Relaxed structures: GaSi on amorphous ZrO2

The learned potential PET-MAD made the oxide and the electrode by melting and quenching. DFT then relaxed the atoms toward forces of 0.1 eV/Å.

A periodic stack of oxide and electrode (Ga37O84Si37Zr42), relaxed in r2SCAN:
200
Lattice="10.5 0 0 0 10.5 0 0 0 27.4503" pbc="T T T"
Zr 2.145 2.78 0.244
Zr 1.956 8.272 0.197
Zr 9.589 0.392 0.294
O 0.393 9.418 0.441
Zr 7.528 3.082 0.61
Zr 9.79 5.756 0.587
O 3.317 4.293 0.773
O 3.643 6.78 1.024
O 0.958 6.732 1.103
O 5.8 9.779 1.135
O 3.375 1.41 1.212
O 0.78 4.162 1.255
O 6.266 7.206 1.264
O 0.736 1.56 1.412
O 3.076 9.308 1.484
O 6.038 1.888 1.645
O 5.988 4.5 1.615
O 8.474 9.583 1.661
O 8.729 4.406 1.804
O 8.598 1.67 1.905
O 9.01 6.933 2.019
Zr 2.279 5.477 2.163
Zr 4.642 8.159 2.294
Zr 7.04 0.221 2.595
Zr 2.245 0.467 2.622
Zr 7.294 6.01 2.709
Zr 10.237 2.864 2.829
O 0.76 9.543 3.234
Zr 5.392 3.272 3.253
Zr 9.459 8.53 3.252
O 3.659 4.548 3.381
O 2.965 7.102 3.485
O 5.526 6.832 3.636
O 3.858 1.924 3.69
O 5.688 9.464 3.72
O 0.927 4.458 3.788
O 1.319 1.891 3.908
O 6.987 4.378 3.971
O 3.237 9.905 4.052
O 6.338 1.548 4.222
O 7.934 7.359 4.168
O 8.243 9.967 4.251
O 0.251 7.221 4.357
O 9.393 2.032 4.569
Zr 1.879 8.458 4.807
Zr 4.593 0.513 5.038
Zr 2.662 3.358 4.968
Zr 4.213 6.021 5.048
Zr 6.526 8.24 5.321
O 4.837 3.943 5.368
Zr 0.322 5.557 5.643
Zr 7.915 1.058 5.717
O 8.964 4.944 5.676
O 2.454 5.322 5.748
O 3.923 8.006 5.844
Zr 0.52 1.286 5.885
O 1.193 9.932 5.922
O 2.975 1.539 6.003
Zr 7.076 4.54 6.069
O 6.041 6.325 6.062
O 6.238 10.225 6.175
O 0.984 3.287 6.325
O 7.14 2.629 6.754
O 9.421 0.758 6.901
Ga 8.809 8.159 7.251
Ga 0.936 7.808 7.446
Ga 3.66 7.915 7.819
Ga 3.454 1.315 7.887
Ga 5.561 10.198 8.181
Ga 1.27 3.588 8.346
Ga 6.432 7.57 8.347
Si 4.286 3.481 8.61
Ga 10.151 5.788 8.633
Ga 6.74 3.082 8.712
Si 7.74 5.412 8.865
Si 4.046 5.793 8.984
Si 10.385 9.331 9.001
Si 1.5 0.577 9.256
Ga 7.836 9.9 9.447
Si 3.148 9.492 9.84
Ga 1.979 5.688 10.31
Si 7.863 1.677 10.4
Ga 9.796 3.5 10.47
Si 0.159 7.479 10.474
Ga 5.919 6.023 10.639
Ga 3.838 3.087 10.98
Si 7.135 8.185 11.077
Ga 1.5 1.846 11.378
Si 2.346 7.936 11.396
Si 4.467 0.062 11.487
Si 5.971 1.881 11.838
Ga 8.176 4.838 12.148
Si 8.998 7.228 12.084
Ga 9.549 1.256 12.267
Ga 1.269 4.351 12.31
Ga 3.604 5.986 12.496
Ga 5.548 4.265 12.782
Si 5.906 9.179 12.769
Si 2.895 0.39 13.205
Ga 9.728 9.434 13.332
Si 1.642 8.921 13.407
Si 6.393 0.742 13.871
Si 2.129 2.547 13.901
Ga 9.177 3.18 13.874
Ga 5.168 7.292 14.088
Si 0.21 5.049 14.447
Ga 9.404 7.112 14.608
Si 3.869 3.889 14.913
Ga 2.65 7.379 15.027
Si 4.383 0.456 15.056
Ga 0.327 1.607 15.415
Si 7.101 6.64 15.433
Ga 7.718 1.974 15.587
Ga 0.437 9.324 15.716
Si 2.07 5.178 15.838
Ga 8.406 9.985 15.856
Ga 8.45 4.583 15.962
Si 4.402 8.9 16.102
Si 4.107 2.199 16.547
Ga 5.564 4.998 16.553
Si 6.635 8.555 16.669
Si 6.3 2.505 17.521
Ga 10.226 1.953 17.95
Si 2.231 2.248 18.038
Si 2.028 4.642 18.124
Ga 0.775 8.398 18.053
Si 3.124 9.003 18.071
Si 9.605 10.111 18.164
Si 9.161 4.224 18.261
Si 4.174 5.352 18.532
Ga 0.059 6.172 18.823
Si 7.523 9.248 18.757
Si 6.949 4.584 18.951
Si 3.678 0.549 19.125
Ga 6.211 0.722 19.216
Si 4.283 7.466 19.396
Ga 6.715 7.15 19.554
Ga 5.002 3.626 20.169
O 2.811 0.322 20.598
O 10.433 6.62 20.844
O 7.17 1.247 20.915
Zr 2.268 2.429 20.883
O 3.352 7.441 20.888
O 0.283 2.624 21.292
O 2.199 4.5 21.348
O 8.8 4.2 21.455
O 6.926 7.084 21.579
Zr 8.71 2.185 21.756
O 5.101 4.927 21.829
O 5.17 9.903 21.764
Zr 0.214 4.848 21.883
Zr 3.216 9.264 21.881
Zr 7.12 5.155 22.142
Zr 3.456 5.847 22.299
Zr 5.576 1.422 22.401
Zr 10.172 7.944 22.424
O 1.204 9.355 22.4
O 3.513 2.079 22.451
O 8.553 9.123 22.453
O 6.974 2.998 22.812
Zr 6.527 8.672 22.768
O 1.398 6.526 23.106
O 9.131 6.274 23.252
O 4.482 7.636 23.293
O 6.777 0.098 23.615
O 9.217 1.387 23.552
O 0.388 4.122 23.727
O 3.31 9.862 23.806
O 3.12 4.73 23.98
O 1.471 1.629 24.116
O 6.613 5.426 24.095
O 5.118 2.116 24.29
O 10.22 8.788 24.428
Zr 1.32 10.162 24.432
Zr 3.186 2.722 24.472
Zr 8.573 10.071 24.543
O 7.33 8.203 24.711
O 8.526 3.836 24.816
Zr 1.449 5.542 24.913
Zr 6.459 3.499 24.977
Zr 10.141 2.649 25.052
Zr 8.286 6.077 25.128
Zr 4.016 8.352 25.18
O 10.293 0.56 25.728
O 1.533 3.558 25.901
O 4.718 4.198 25.905
O 2.578 6.943 25.919
O 10.223 5.654 26.017
O 2.368 9.425 26.023
O 5.177 9.732 26.137
O 3.374 1.74 26.277
O 5.373 7.152 26.26
O 8.025 10.113 26.544
O 6.466 2.067 26.586
O 7.15 4.737 26.751
O 8.382 7.106 26.921
O 9.272 2.503 27.014
Zr 6.832 8.465 27.046
Zr 4.951 0.899 27.313
Zr 5.027 5.444 27.393

A periodic stack of oxide and electrode (Ga37O84Si37Zr42), relaxed in r2SCAN:
200
Lattice="10.5 0 0 0 10.5 0 0 0 27.7907" pbc="T T T"
Zr 8.2 1.5 0.235
Zr 4.232 10.278 0.231
Zr 4.013 3.125 0.742
O 7.233 10.169 0.656
O 7.647 3.409 0.886
O 6.058 6.348 1.037
O 0.6 4.907 1.065
Zr 10.063 6.522 1.06
O 5.01 8.629 1.097
O 2.155 2.351 1.221
O 10.047 2.309 1.32
O 8.313 7.931 1.309
O 2.481 10.13 1.308
O 4.888 1.335 1.607
O 2.441 7.304 1.589
O 0.144 10.108 1.888
O 4.027 4.665 2.079
Zr 4.339 6.93 2.166
Zr 8.612 9.62 2.344
O 8.069 1.223 2.387
O 8.803 5.394 2.417
Zr 1.123 1.52 2.682
Zr 8.571 3.324 2.756
Zr 1.674 8.652 2.876
O 10.376 7.476 2.995
Zr 6.061 1.022 3.331
O 3.713 8.517 3.444
O 6.602 3.018 3.52
O 6.922 9.657 3.482
O 2.572 2.676 3.838
O 10.335 2.697 3.803
O 5.139 6.09 4.031
O 1.73 0.073 4.055
Zr 3.616 4.497 4.065
O 2.418 6.02 4.154
Zr 9.15 6.274 4.234
O 9.475 9.793 4.377
O 4.425 0.66 4.658
O 8.559 4.26 4.698
O 7.786 7.431 5.094
O 1.578 8.397 5.135
O 7.151 1.141 5.186
Zr 3.769 9.249 5.281
O 4.674 3.311 5.419
O 0.042 5.653 5.547
Zr 7.673 9.738 5.51
Zr 6.806 3.276 5.633
Zr 3.077 1.917 5.663
Zr 0.04 3.493 5.651
O 5.732 8.953 5.729
Zr 5.847 6.854 5.777
Zr 0.469 10.089 5.828
O 0.955 1.653 6.05
O 2.178 4.123 6.052
Zr 1.891 6.509 6.072
O 3.81 7.335 6.201
O 6.554 5.078 6.507
O 2.725 10.447 6.699
O 9.06 2.904 6.829
O 9.18 10.012 6.887
Si 6.351 1.818 7.927
Ga 3.171 4.476 7.882
Si 0.365 7.81 8.25
Ga 5.535 5.298 8.298
Si 3.262 0.023 8.389
Si 8.495 2.602 8.386
Ga 5.702 10.01 8.521
Si 6.586 7.678 8.565
Ga 8.598 9.725 8.761
Si 3.212 2.356 9.063
Si 1.68 6.028 9.154
Si 8.791 7.157 9.317
Ga 8.691 4.639 9.617
Ga 1.435 9.521 9.647
Si 5.36 2.332 9.95
Ga 9.369 1.13 10.122
Si 6.311 4.389 10.482
Si 0.447 4.549 10.599
Ga 5.49 8.012 10.739
Ga 3.095 7.187 10.772
Si 1.888 2.714 10.98
Ga 5.541 0.175 11.087
Si 0.884 0.678 11.39
Ga 3.274 9.724 11.748
Ga 9.014 7.395 11.766
Ga 4.962 5.612 12.132
Ga 7.869 0.681 12.18
Ga 7.767 5.007 12.54
Ga 1.099 7.759 12.52
Ga 10.435 5.336 12.922
Ga 2.602 5.527 12.95
Ga 6.603 7.542 12.979
Ga 3.151 2.971 13.157
Ga 10.322 2.467 13.272
Ga 5.279 1.483 13.361
Si 8.756 9.214 13.459
Ga 0.677 10.11 13.621
Ga 7.649 2.715 13.715
Ga 3.341 9.063 14.19
Ga 6.075 9.708 14.238
Ga 6.279 5.93 14.862
Ga 5.532 3.444 15.111
Ga 2.148 6.93 15.151
Ga 9.983 5.049 15.437
Si 2.332 2.701 15.469
Si 0.537 1.164 15.55
Si 9.109 8.672 15.73
Si 8.857 2.155 15.78
Si 1.86 4.813 16.369
Si 8.212 6.571 16.384
Ga 4.343 5.405 16.538
Si 3.711 9.965 16.478
Ga 0.793 8.364 16.72
Si 8.087 0.037 16.76
Si 5.952 9.668 16.914
Si 3.723 1.718 17.132
Ga 5.98 7.335 17.288
Si 5.34 3.381 17.791
Ga 9.274 3.401 17.835
Si 0.219 1.325 17.896
Si 2.928 8.389 18.123
Si 0.743 4.733 18.441
Si 9.02 0.076 18.932
Si 7.704 6.428 18.881
Si 2.278 1.506 18.964
Si 7.309 4.033 19.075
Ga 4.426 6.725 19.123
Si 0.332 8.995 19.153
Ga 6.307 10.347 19.241
Ga 10.082 6.663 19.366
Si 4.307 4.372 19.649
Si 2.446 9.875 19.811
Si 2.134 3.606 19.919
Si 6.661 8.068 20.382
O 4.999 3.8 21.105
O 2.456 6.425 21.212
O 9.96 6.308 21.29
O 3.202 9.682 21.305
O 8.751 2.443 21.425
O 1.67 3.582 21.534
O 7.982 8.766 21.478
Zr 8.222 0.35 21.602
Zr 4.074 7.543 21.819
Zr 6.958 3.421 21.871
O 10.305 0.388 22.021
O 6.38 1.322 22.033
Zr 4.547 0.408 22.542
Zr 10.496 2.658 22.49
Zr 8.465 7.016 22.502
Zr 1.086 6.305 22.572
O 7.49 5.195 22.745
O 3.346 1.92 22.794
Zr 3.725 3.941 22.827
O 4.741 5.971 22.838
O 10.379 4.516 23.238
O 2.352 7.986 23.196
Zr 0.946 9.743 23.221
O 10.285 8.005 23.28
O 4.873 8.991 23.407
O 5.662 3.612 23.657
O 2.328 5.112 23.681
O 6.93 7.656 23.822
O 8.171 10.478 23.825
O 8.912 2.606 23.988
O 0.791 1.547 24.08
O 2.758 10.255 24.071
Zr 6.154 5.89 24.438
O 5.22 0.838 24.456
O 9.012 6.329 24.573
Zr 6.591 9.516 24.732
O 3.549 3.349 24.944
Zr 9.306 4.346 25.039
Zr 3.312 8.354 25.065
Zr 9.425 1.028 25.227
Zr 2.75 1.457 25.182
O 0.186 9.714 25.162
O 4.195 6.522 25.325
Zr 5.76 2.593 25.506
O 7.217 4.3 25.542
O 1.634 7.167 25.554
Zr 9.861 7.807 25.646
Zr 2.538 5.281 25.687
O 0.642 4.546 25.916
O 8.083 8.745 26.048
O 7.282 1.358 26.121
O 6.503 6.645 26.338
O 5.335 9.235 26.344
O 9.448 2.77 26.545
O 1.376 1.433 26.644
O 2.759 9.612 26.615
O 4.198 1.542 26.809
O 9.58 0.286 27.212
O 5.42 3.794 27.205
O 8.964 5.879 27.229
O 2.729 4.135 27.338
Zr 7.041 5.071 27.595
O 0.158 8.13 27.555
Zr 0.944 10.036 27.607
Zr 0.738 3.322 27.674
Zr 6.74 8.19 27.757

A periodic stack of oxide and electrode (Ga37O84Si37Zr42), relaxed in r2SCAN:
200
Lattice="10.5 0 0 0 10.5 0 0 0 27.6938" pbc="T T T"
O 4.058 3.16 0.175
O 9.369 4.253 0.195
Zr 1.639 5.597 0.191
O 4.906 10.203 0.163
Zr 8.032 2.584 0.253
Zr 4.154 8.341 0.263
O 0.793 0.72 0.403
Zr 2.128 2.277 0.627
O 8.645 0.726 0.855
O 6.139 1.78 0.865
O 4.987 6.472 0.901
O 6.871 8.59 0.94
O 6.955 4.389 1.066
O 2.496 7.312 1.261
O 8.267 6.61 1.407
O 1.866 4.118 1.557
O 0.248 6.19 1.624
Zr 5.193 3.717 1.717
O 3.475 1.119 1.842
O 9.52 9.063 1.869
Zr 9.143 4.912 2.119
Zr 5.398 0.275 2.174
Zr 10.098 0.666 2.264
O 4.415 8.871 2.31
O 8.917 2.672 2.384
Zr 0.795 7.883 2.577
O 1.149 2.003 2.737
Zr 7.799 8.087 2.818
O 3.91 4.843 2.916
O 1.202 9.873 2.906
Zr 4.182 6.91 2.955
O 5.557 2.343 3.128
O 6.279 6.734 3.134
O 7.094 10.085 3.196
Zr 2.583 0.721 3.626
Zr 1.931 4.011 3.704
O 10.398 4.359 3.718
O 7.821 4.649 3.903
O 2.239 7.296 3.902
O 9.725 7.414 3.89
O 4.494 0.211 4.335
O 9.45 0.722 4.293
O 3.116 2.559 4.36
Zr 8.944 2.935 4.438
O 7.516 8.174 4.919
Zr 6.542 5.956 4.997
O 4.571 6.867 4.974
Zr 5.187 2.581 5.104
O 7.243 1.903 5.25
Zr 7.555 10.341 5.169
O 2.209 4.953 5.446
O 2.039 0.012 5.574
O 0.13 2.459 5.629
O 5.47 4.421 5.556
Zr 2.655 6.792 5.835
Zr 9.344 7.587 5.905
Zr 0.222 0.527 6.223
O 8.125 6.041 6.306
O 9.205 9.635 6.295
O 0.805 7.539 6.404
Zr 4.029 10.222 6.382
O 6.088 10.048 6.495
O 4.173 1.725 6.597
O 3.578 8.328 6.989
Ga 10.478 3.395 7.341
Ga 8.419 4.657 7.723
Ga 4.122 2.557 8.347
Si 6.252 3.816 8.443
Ga 6.249 9.869 8.446
Ga 0.75 7.624 8.527
Si 1.974 3.723 8.617
Si 10.157 1.259 8.835
Ga 3.571 8.211 8.876
Ga 1.473 10.051 9.093
Si 2.541 5.872 9.243
Ga 8.989 6.641 9.19
Si 6.652 7.612 9.164
Si 4.059 0.36 9.255
Si 5.17 5.743 9.263
Si 7.914 0.709 9.549
Si 0.657 2.779 10.356
Si 7.181 2.764 10.359
Si 3.769 8.295 11.289
Ga 9.758 8.265 11.31
Si 9.156 3.484 11.386
Si 6.208 8.359 11.355
Si 4.981 5.089 11.549
Si 2.05 9.955 11.473
Si 8.03 9.975 11.53
Si 2.807 6.118 11.615
Ga 4.285 0.709 11.672
Ga 9.058 5.813 11.722
Si 5.501 2.821 12.033
Ga 1.92 1.912 12.276
Si 6.754 6.367 12.417
Ga 9.858 1.106 12.509
Ga 0.683 6.37 12.956
Si 0.998 8.819 13.242
Ga 8.754 3.126 13.904
Ga 5.183 10.389 14.034
Ga 7.756 10.442 14.092
Si 6.376 2.445 14.217
Ga 2.835 5.144 14.219
Ga 2.607 0.066 14.58
Ga 3.114 7.795 14.645
Ga 2.521 2.647 14.666
Si 6.736 6.238 14.7
Si 10.131 9.87 14.867
Ga 5.167 4.555 15.383
Si 8.631 5.044 15.392
Si 0.36 5.877 15.372
Ga 10.27 1.771 15.475
Ga 6.001 8.355 15.577
Ga 4.665 1.81 15.889
Si 1.286 4.019 16.555
Ga 0.244 8.006 16.554
Si 2.287 9.307 16.669
Ga 8.254 9.16 16.845
Si 3.499 4.556 17.174
Si 8.366 1.254 17.273
Si 4.281 8.278 17.278
Ga 8.453 3.838 17.539
Ga 8.67 6.454 17.799
Si 6.083 1.167 17.887
Si 1.644 0.08 18.482
Ga 4.256 2.782 18.538
Si 3.518 6.472 18.494
Ga 0.209 4.445 18.736
Ga 5.339 9.546 19.045
Ga 9.814 0.755 19.127
Ga 6.585 4.068 19.144
Ga 10.224 8.676 19.162
Ga 7.371 8.043 19.462
Si 5.542 6.232 19.615
Ga 1.19 6.672 19.569
Si 2.778 1.588 19.988
Si 0.621 2.53 20.123
Si 3.153 9.779 20.191
Zr 5.988 1.341 20.736
O 7.284 3.035 20.69
O 7.694 0.409 20.967
O 5.119 6.541 21.252
O 2.696 4.67 21.484
O 7.533 8.164 21.472
O 1.24 7.017 21.642
O 0.245 3.063 21.714
O 4.8 2.646 21.918
Zr 4.561 4.654 22.007
O 9.336 5.216 21.989
Zr 5.362 8.496 21.991
O 0.383 10.196 22.136
Zr 8.831 9.898 22.194
Zr 8.437 3.358 22.288
O 5.289 10.49 22.251
Zr 0.991 5.099 22.37
Zr 1.794 8.795 22.514
O 6.82 4.829 22.811
Zr 8.055 6.591 22.869
O 9.211 1.497 22.978
Zr 0.932 1.502 23.189
O 3.741 8.107 23.239
O 9.455 8.072 23.291
O 2.589 0.147 23.403
Zr 4.302 1.332 23.545
O 2.644 2.642 23.498
O 6.605 2.113 23.609
O 6.384 7.717 23.669
O 7.795 10.029 23.914
O 4.453 5.006 23.99
O 2.022 5.797 24.033
O 0.6 3.756 24.215
O 8.399 3.545 24.401
O 1.36 8.318 24.536
O 9.023 5.938 24.61
Zr 6.232 3.976 24.719
Zr 8.136 1.412 24.834
O 0.308 0.711 24.909
Zr 2.657 4.045 25.033
Zr 3.168 7.282 25.035
O 5.083 0.139 25.106
O 4.463 2.807 25.171
Zr 9.984 7.595 25.25
Zr 6.442 9.065 25.212
Zr 9.843 4.247 25.757
O 6.772 5.242 26.127
O 6.752 2.515 26.231
O 5.145 7.753 26.209
O 7.476 0.006 26.347
O 7.955 7.878 26.26
Zr 1.387 10.307 26.297
O 9.287 2.304 26.363
O 3.107 5.769 26.411
O 0.29 6.119 26.424
O 2.841 1.205 26.621
O 2.727 8.715 26.561
O 1.45 3.703 26.726
O 10.293 9.017 26.744
Zr 4.978 1.474 26.798
Zr 6.784 6.445 27.666
Zr 8.513 9.384 27.687

A periodic stack of oxide and electrode (Ga37O84Si37Zr42), relaxed in r2SCAN:
200
Lattice="10.5 0 0 0 10.5 0 0 0 27.7732" pbc="T T T"
O 4.394 2.735 0.075
Zr 8.684 9.274 0.259
O 2.421 0.794 0.449
Zr 6.698 5.918 0.423
Zr 3.726 7.568 0.399
Zr 9.663 4.337 0.59
O 4.722 9.405 0.635
O 8.307 2.643 0.747
O 0.919 3.042 0.742
O 1.935 8.494 1.026
O 7.222 8.07 1.125
O 10.334 0.248 1.152
Zr 6.258 2.487 1.193
O 0.542 5.456 1.425
O 5.03 6.512 1.542
O 9.771 8.136 1.556
O 7.708 0.062 1.748
O 2.985 4.352 1.684
O 6.089 4.372 1.769
O 8.267 5.653 1.892
O 5.037 1.163 2.079
Zr 1.82 10.204 2.112
Zr 5.893 9.72 2.325
Zr 0.978 7.128 2.432
Zr 9.184 1.48 2.5
O 9.656 3.526 2.687
Zr 1.354 3.636 2.827
O 3.16 7.251 2.845
Zr 8.302 7.568 2.975
O 0.989 1.468 3.142
Zr 4.086 5.317 3.055
O 7.252 2.338 3.168
O 3.676 9.953 3.286
Zr 7.594 4.41 3.382
O 6.287 8.202 3.588
O 1.725 5.439 3.69
O 1.253 9.016 3.663
O 3.414 3.172 3.791
O 10.105 7.001 3.899
Zr 4.222 1.388 4.228
O 5.655 4.667 4.2
O 6.167 0.224 4.335
O 8.619 9.073 4.336
O 7.788 6.134 4.42
O 9.233 1.292 4.522
Zr 3.157 8.269 4.639
O 0.904 3.452 4.998
O 3.68 5.918 5.131
Zr 0.765 1.432 5.246
Zr 7.354 1.765 5.311
O 8.024 3.737 5.294
O 2.693 0.871 5.404
Zr 6.713 8.934 5.498
O 5.372 2.391 5.647
Zr 10.099 8.24 5.584
Zr 1.696 5.274 5.739
O 1.647 7.489 5.765
O 4.726 8.7 5.807
Zr 4.842 4.395 6.042
O 0.198 10.132 6.115
Zr 8.024 5.555 6.383
O 10.176 5.847 6.394
O 8.156 7.745 6.408
O 7.323 0.136 6.69
O 6.038 5.84 6.77
O 2.995 4.115 6.886
Ga 10.38 2.887 7.98
Ga 0.687 10.343 7.961
Si 7.859 3.1 8.137
Si 10.427 5.463 8.095
Ga 3.084 0.568 8.168
Si 7.359 0.777 8.26
Ga 4.108 8.412 8.543
Ga 3.166 3.126 8.644
Ga 5.845 6.557 8.617
Ga 1.862 6.994 8.745
Si 10.086 8.296 8.835
Si 8.433 6.645 9.026
Ga 5.275 0.213 9.476
Si 9.115 10.441 9.622
Si 4.96 4.496 9.663
Si 7.048 3.553 10.287
Si 1.324 3.304 10.384
Si 10.476 1.421 10.873
Si 8.34 5.403 11.022
Ga 0.714 7.735 11.03
Ga 5.917 8.443 11.091
Ga 3.388 8.623 11.174
Ga 0.161 5.18 11.44
Si 7.846 9.908 11.501
Ga 4.155 0.915 11.725
Ga 1.318 10.079 11.666
Ga 6.847 1.662 11.859
Si 4.178 4.754 11.858
Si 2.78 2.884 12.208
Si 6.817 6.595 12.342
Si 3.242 6.755 12.852
Si 9.415 1.81 12.974
Si 5.894 4.792 13.436
Si 1.142 5.923 13.488
Si 9.161 9.965 13.531
Ga 7.904 3.515 13.734
Ga 3.646 9.479 13.765
Ga 8.037 7.734 13.969
Ga 5.465 0.882 14.147
Ga 1.127 9.667 14.205
Ga 0.857 2.056 14.361
Si 2.301 4.088 14.372
Ga 10.402 7.547 14.763
Si 4.106 7.207 15.083
Si 7.296 10.056 15.06
Ga 4.434 4.63 15.355
Ga 8.965 4.253 15.843
Si 6.214 8.046 15.754
Si 5.163 2.393 16.115
Si 1.526 0.548 16.226
Si 0.842 4.12 16.256
Ga 8.044 6.475 16.339
Ga 3.819 0.453 16.881
Ga 7.389 2.666 16.909
Ga 8.242 0.281 17.208
Si 10.205 7.829 17.183
Si 1.136 6.064 17.508
Ga 3.237 7.395 17.583
Si 1.466 2.385 17.73
Ga 4.79 5.392 17.738
Si 10.488 10.05 17.675
Ga 5.271 9.128 17.765
Ga 3.902 2.526 18.48
Si 8.361 7.749 18.53
Si 6.672 4.302 18.668
Ga 2.725 4.95 19.121
Si 7.07 9.502 19.303
Ga 7.828 1.463 19.443
Ga 0.119 4.689 19.52
Si 8.372 5.676 19.457
Ga 10.39 2.2 19.586
Ga 2.664 8.752 19.703
Si 0.815 10.467 19.877
Si 5.801 2.676 20.109
O 4.081 9.314 21.032
O 7.862 5.928 21.068
O 10.384 9.787 21.124
Zr 5.769 5.388 21.239
O 1.926 7.741 21.304
O 2.877 2.577 21.625
Zr 3.292 0.665 21.675
O 0.149 4.972 21.669
O 5.65 7.387 21.695
O 3.783 5.536 21.785
Zr 2.084 4.313 21.874
O 7.684 0.481 22.062
Zr 6.153 9.525 22.072
O 8.513 2.959 22.151
Zr 9.671 1.093 22.312
Zr 3.704 7.545 22.419
O 5.164 0.84 22.5
Zr 8.88 4.953 22.545
Zr 0.444 8.362 22.617
Zr 6.709 2.264 22.862
O 6.47 4.539 22.917
O 2.112 10.295 22.954
O 0.375 2.417 23.288
O 9.677 6.974 23.336
O 9.971 9.901 23.583
O 7.142 8.924 23.736
O 4.567 8.978 23.655
O 2.029 4.78 23.827
O 1.995 7.79 23.939
O 4.494 6.456 24.21
O 8.184 1.361 24.399
O 9.1 4.531 24.487
O 6.239 2.871 24.771
Zr 0.537 3.678 24.822
O 7.171 6.458 24.945
Zr 2.651 9.714 24.881
Zr 8.487 9.883 24.98
Zr 5.763 4.856 25.096
Zr 5.78 8.06 25.181
Zr 2.69 6.228 25.347
Zr 9.271 6.482 25.447
O 4.041 0.414 25.573
O 3.874 4.525 25.78
O 0.646 5.646 25.764
O 1.141 10.443 25.887
O 1.787 2.707 26.096
O 3.454 8.181 26.102
Zr 7.753 2.352 26.21
O 9.438 8.398 26.168
O 6.987 9.205 26.326
O 9.772 3.025 26.481
O 8.988 0.517 26.724
O 5.443 6.724 26.805
O 6.714 4.192 26.886
Zr 0.523 1.311 27.175
O 8.711 5.794 27.246
O 6.368 1.302 27.254
Zr 4.334 0.713 27.447
O 2.696 5.993 27.405
Zr 2.825 3.861 27.506
